Relaxed structures: Cu(111) on SrF2(111) (fluorite structure)

The metal film is strained to fit the substrate, and the learned potential PET-MAD placed it. DFT then relaxed the substrate's upper half and the film's two nearest planes, with the rest of the film rigid.

The substrate's slab alone (42 F and 21 Sr atoms), relaxed in r2SCAN+rVV10:
63
Lattice="-10.1882 3.5293 0 -8.1506 -7.0586 0 0 0 27.9799" pbc="T T F"
F -12.219 -4.706 5.5
F -8.144 -4.706 5.5
F -14.257 -1.177 5.5
F -10.181 -1.177 5.5
F -6.106 -1.177 5.5
F -2.031 -1.177 5.5
F -8.144 2.352 5.5
Sr -10.184 -5.882 6.324
Sr -16.297 -2.353 6.324
Sr -12.222 -2.353 6.324
Sr -8.146 -2.353 6.324
Sr -4.071 -2.353 6.324
Sr -10.184 1.176 6.324
Sr -6.109 1.176 6.324
F -18.333 -3.529 7.173
F -14.258 -3.529 7.173
F -10.183 -3.529 7.173
F -6.107 -3.529 7.173
F -12.22 0.001 7.173
F -8.145 0.001 7.173
F -4.07 0.001 7.173
F -10.187 -5.883 8.812
F -16.3 -2.354 8.812
F -12.224 -2.354 8.812
F -8.149 -2.354 8.812
F -4.074 -2.354 8.812
F -10.187 1.176 8.812
F -6.111 1.176 8.812
Sr -14.263 -3.529 9.662
Sr -10.188 -3.529 9.662
Sr -6.113 -3.529 9.662
Sr -12.226 0 9.662
Sr -8.151 0 9.662
Sr -4.075 0 9.662
Sr 0 0 9.662
F -12.225 -4.706 10.514
F -8.149 -4.706 10.514
F -14.262 -1.176 10.514
F -10.187 -1.176 10.514
F -6.112 -1.176 10.514
F -2.036 -1.176 10.514
F -8.149 2.353 10.514
F -14.262 -3.533 12.153
F -10.187 -3.533 12.153
F -6.111 -3.533 12.153
F -12.224 -0.004 12.153
F -8.149 -0.004 12.153
F -4.074 -0.004 12.153
F -10.187 3.525 12.153
Sr -12.226 -4.708 13.002
Sr -8.151 -4.708 13.002
Sr -14.264 -1.179 13.002
Sr -10.189 -1.179 13.002
Sr -6.114 -1.179 13.002
Sr -2.038 -1.179 13.002
Sr -8.151 2.35 13.002
F -10.188 -5.885 13.824
F -16.301 -2.355 13.824
F -12.226 -2.355 13.824
F -8.15 -2.355 13.824
F -4.075 -2.355 13.824
F -10.188 1.174 13.824
F -6.113 1.174 13.824

The strained film alone (76 Cu atoms), relaxed in r2SCAN+rVV10:
76
Lattice="-10.1882 3.5293 0 -8.1506 -7.0586 0 0 0 27.9799" pbc="T T F"
Cu -11.583 -5.508 16.052
Cu -9.224 -4.764 16.052
Cu -6.864 -4.021 16.052
Cu -13.406 -3.836 16.052
Cu -4.505 -3.278 16.052
Cu -11.047 -3.093 16.052
Cu -17.589 -2.907 16.052
Cu -8.687 -2.35 16.052
Cu -15.229 -2.164 16.052
Cu -6.328 -1.607 16.052
Cu -12.87 -1.421 16.052
Cu -3.969 -0.864 16.052
Cu -10.51 -0.678 16.052
Cu -1.609 -0.121 16.052
Cu -8.151 0.065 16.052
Cu -5.792 0.808 16.052
Cu -12.334 0.994 16.052
Cu -9.974 1.737 16.052
Cu -7.615 2.48 16.052
Cu -10.189 -5.817 18.117
Cu -7.83 -5.074 18.117
Cu -14.372 -4.889 18.117
Cu -5.47 -4.331 18.117
Cu -12.012 -4.146 18.117
Cu -9.653 -3.402 18.117
Cu -16.195 -3.217 18.117
Cu -7.294 -2.659 18.117
Cu -13.835 -2.474 18.117
Cu -4.934 -1.917 18.117
Cu -11.476 -1.731 18.117
Cu -2.575 -1.174 18.117
Cu -9.117 -0.988 18.117
Cu -6.757 -0.245 18.117
Cu -13.299 -0.059 18.117
Cu -4.398 0.498 18.117
Cu -10.94 0.684 18.117
Cu -8.58 1.427 18.117
Cu -10.404 3.099 18.117
Cu -8.795 -6.127 20.184
Cu -6.435 -5.384 20.184
Cu -12.977 -5.198 20.184
Cu -10.618 -4.455 20.184
Cu -8.258 -3.712 20.184
Cu -14.8 -3.527 20.184
Cu -5.899 -2.969 20.184
Cu -12.441 -2.784 20.184
Cu -3.54 -2.226 20.184
Cu -10.082 -2.041 20.184
Cu -7.722 -1.298 20.184
Cu -14.264 -1.112 20.184
Cu -5.363 -0.555 20.184
Cu -11.905 -0.369 20.184
Cu -3.003 0.188 20.184
Cu -9.545 0.374 20.184
Cu -7.186 1.117 20.184
Cu -11.368 2.046 20.184
Cu -9.009 2.789 20.184
Cu -11.583 -5.508 22.24
Cu -9.224 -4.765 22.24
Cu -6.864 -4.022 22.24
Cu -13.406 -3.836 22.24
Cu -4.505 -3.279 22.24
Cu -11.047 -3.093 22.24
Cu -17.589 -2.907 22.24
Cu -8.687 -2.35 22.24
Cu -15.229 -2.164 22.24
Cu -6.328 -1.607 22.24
Cu -12.87 -1.421 22.24
Cu -3.969 -0.864 22.24
Cu -10.511 -0.678 22.24
Cu -1.609 -0.121 22.24
Cu -8.151 0.065 22.24
Cu -5.792 0.808 22.24
Cu -12.334 0.993 22.24
Cu -9.974 1.736 22.24
Cu -7.615 2.479 22.24
